Relaxed surfaces of FeCoAl2 (Imma)

Miller indices refer to the conventional cell with roughly a = 4.1 Å, b = 2.9 Å, c = 16.3 Å. A slab's termination, or an adsorbate's site, needn't be the most stable one. Unless it was free, the lattice is the bulk crystal's, which may come from another functional.

A (001) slab (16 Al, 8 Co and 8 Fe atoms), relaxed in r2SCAN with the first 14 atoms held:
32
Lattice="2.9145 0 0 0 8.1032 0 0 0 28.5497" pbc="T T F"
Co 0.729 0.011 11.339
Al 2.186 2.041 11.314
Co 0.729 4.062 11.339
Al 2.186 6.092 11.314
Al 2.186 0.04 13.313
Co 0.729 2.07 13.288
Al 2.186 4.092 13.313
Co 0.729 6.122 13.288
Al 2.186 2.077 15.236
Al 2.186 6.129 15.236
Fe 0.729 0.056 15.455
Fe 0.729 4.108 15.455
Fe 2.186 3.996 17.339
Fe 2.186 8.047 17.339
Al 0.729 4.035 6.974
Al 0.729 8.087 6.974
Fe 2.186 2.01 7.366
Fe 2.186 6.062 7.366
Fe 0.729 2.005 9.214
Fe 0.729 6.056 9.214
Al 2.186 4.035 9.356
Al 2.186 8.087 9.356
Al 0.729 1.974 17.554
Al 0.729 6.026 17.554
Co 2.186 1.978 19.48
Al 0.729 4.004 19.485
Co 2.186 6.03 19.48
Al 0.729 8.055 19.485
Co 2.186 4.007 21.435
Co 2.186 8.059 21.435
Al 0.729 1.981 21.518
Al 0.729 6.033 21.518

A (101) slab (16 Al, 8 Co and 8 Fe atoms), relaxed in r2SCAN:
32
Lattice="2.9145 0 0 1.4572 8.4272 0 0 0 29.3715" pbc="T T F"
Al 2.186 8.04 7.121
Co 3.643 6.231 7.66
Al 2.186 4.31 7.955
Fe 0.729 2.112 8.247
Fe 2.186 0.365 9.016
Al 2.186 6.648 9.55
Co 3.643 4.686 9.969
Al 2.186 2.75 10.3
Al 0.729 0.525 11.069
Co 3.643 7.034 11.513
Al 2.186 5.082 11.938
Fe 0.729 2.975 12.381
Fe 2.186 1.17 12.995
Al 2.186 7.486 13.484
Co 3.643 5.539 13.913
Al 2.186 3.624 14.335
Al 0.729 1.378 15.038
Co 3.643 7.891 15.459
Al 2.186 5.944 15.889
Fe 0.729 3.833 16.378
Fe 2.186 2.028 16.992
Al 2.186 8.348 17.435
Co 3.643 6.396 17.86
Al 2.186 4.478 18.304
Al 0.729 2.253 19.073
Co 2.186 0.316 19.404
Al 2.186 6.782 19.823
Fe 3.643 4.638 20.357
Fe 2.186 2.891 21.126
Al 0.729 0.693 21.418
Co 3.643 7.2 21.713
Al 2.186 5.391 22.252

A (114) slab (48 Al, 24 Co and 24 Fe atoms), relaxed in r2SCAN:
96
Lattice="9.4937 0 0 -0.908 9.9406 0 0 0 24.487" pbc="T T F"
Al 9.279 1.41 6.921
Al 8.825 6.38 6.921
Al 2.361 0.624 7.092
Co 6.871 1.887 7.148
Al 4.501 2.521 7.142
Fe 2.015 3.127 7.072
Al 6.644 4.379 7.114
Al 1.907 5.594 7.092
Co 6.417 6.857 7.148
Al 4.047 7.491 7.142
Fe 1.561 8.097 7.072
Al 6.19 9.349 7.114
Co 4.725 0.039 7.17
Fe -0.294 3.879 7.16
Co 4.271 5.009 7.17
Fe -0.748 8.849 7.16
Al 7.892 2.826 9.095
Fe 0.706 4.688 9.137
Al 7.438 7.796 9.095
Fe 0.252 9.659 9.137
Fe 8.359 0.36 9.208
Al 5.792 0.964 9.158
Co 3.402 1.594 9.21
Al 1.074 2.211 9.224
Co 5.549 3.444 9.197
Al 3.189 4.082 9.175
Fe 7.905 5.33 9.208
Al 5.338 5.934 9.158
Co 2.948 6.564 9.21
Al 0.62 7.181 9.224
Co 5.095 8.414 9.197
Al 2.735 9.052 9.175
Co 4.68 0.035 11.207
Al 2.313 0.68 11.24
Fe 9.291 1.312 11.181
Al 4.466 2.52 11.213
Co 2.101 3.165 11.231
Al 6.575 4.382 11.155
Co 4.226 5.006 11.207
Al 1.859 5.65 11.24
Fe 8.837 6.282 11.181
Al 4.012 7.49 11.213
Co 1.647 8.135 11.231
Al 6.121 9.352 11.155
Fe 6.981 1.906 11.273
Al -0.24 3.807 11.277
Fe 6.527 6.876 11.273
Al -0.694 8.777 11.277
Al 5.708 0.952 13.21
Fe 7.98 2.853 13.214
Al 3.155 4.08 13.247
Al 5.254 5.923 13.21
Fe 7.526 7.823 13.214
Al 2.701 9.05 13.247
Al 8.386 0.378 13.332
Co 3.367 1.594 13.256
Al 1.001 2.24 13.274
Fe 5.67 3.447 13.306
Co 0.788 4.724 13.28
Al 7.932 5.348 13.332
Co 2.913 6.565 13.256
Al 0.547 7.21 13.274
Fe 5.216 8.418 13.306
Co 0.334 9.694 13.28
Al 2.278 0.677 15.312
Co -0.082 1.315 15.29
Al 4.394 2.549 15.263
Co 2.065 3.165 15.277
Al -0.325 3.795 15.329
Fe 6.602 4.399 15.279
Al 1.824 5.648 15.312
Co -0.536 6.286 15.29
Al 3.94 7.519 15.263
Co 1.611 8.135 15.277
Al -0.779 8.766 15.329
Fe 6.148 9.369 15.279
Fe 4.762 0.071 15.35
Al 7.069 1.933 15.392
Fe 4.308 5.041 15.35
Al 6.616 6.903 15.392
Fe 5.761 0.88 17.327
Al 0.967 2.238 17.345
Co 8.09 2.872 17.339
Co 0.743 4.721 17.317
Fe 5.307 5.85 17.327
Al 0.513 7.209 17.345
Co 7.636 7.843 17.339
Co 0.289 9.691 17.317
Al 8.317 0.38 17.373
Fe 3.453 1.632 17.415
Al 3.106 4.135 17.395
Al 7.863 5.35 17.373
Fe 2.999 6.602 17.415
Al 2.652 9.105 17.395
Al 5.682 3.35 17.566
Al 5.228 8.32 17.566

A (103) slab (16 Al, 8 Co and 8 Fe atoms), relaxed in r2SCAN:
32
Lattice="2.9145 0 0 1.4572 10.1467 0 0 0 26.7192" pbc="T T F"
Al 2.186 0.084 7.204
Al 3.643 7.352 7.597
Fe 0.729 4.805 7.749
Co 0.729 1.587 8.252
Co 2.186 8.942 8.661
Fe 2.186 6.057 9.116
Al 2.186 3.255 9.192
Al 2.186 0.472 9.864
Al 3.643 7.778 10.345
Al 0.729 4.992 10.825
Fe 0.729 2.263 11.067
Co 2.186 9.405 11.453
Co 2.186 6.591 11.982
Fe 2.186 3.637 12.364
Al 2.186 0.851 12.595
Al 3.643 8.22 13.116
Al 3.643 5.386 13.603
Al 0.729 2.608 14.124
Fe 2.186 9.969 14.356
Co 2.186 7.015 14.737
Co 2.186 4.202 15.267
Fe 2.186 1.197 15.652
Al 3.643 8.615 15.894
Al 3.643 5.829 16.374
Al 0.729 2.988 16.856
Al 0.729 0.205 17.527
Fe 2.186 7.55 17.603
Co 2.186 4.665 18.058
Co 2.186 1.873 18.467
Fe 3.643 8.802 18.97
Al 3.643 6.255 19.122
Al 0.729 3.376 19.516
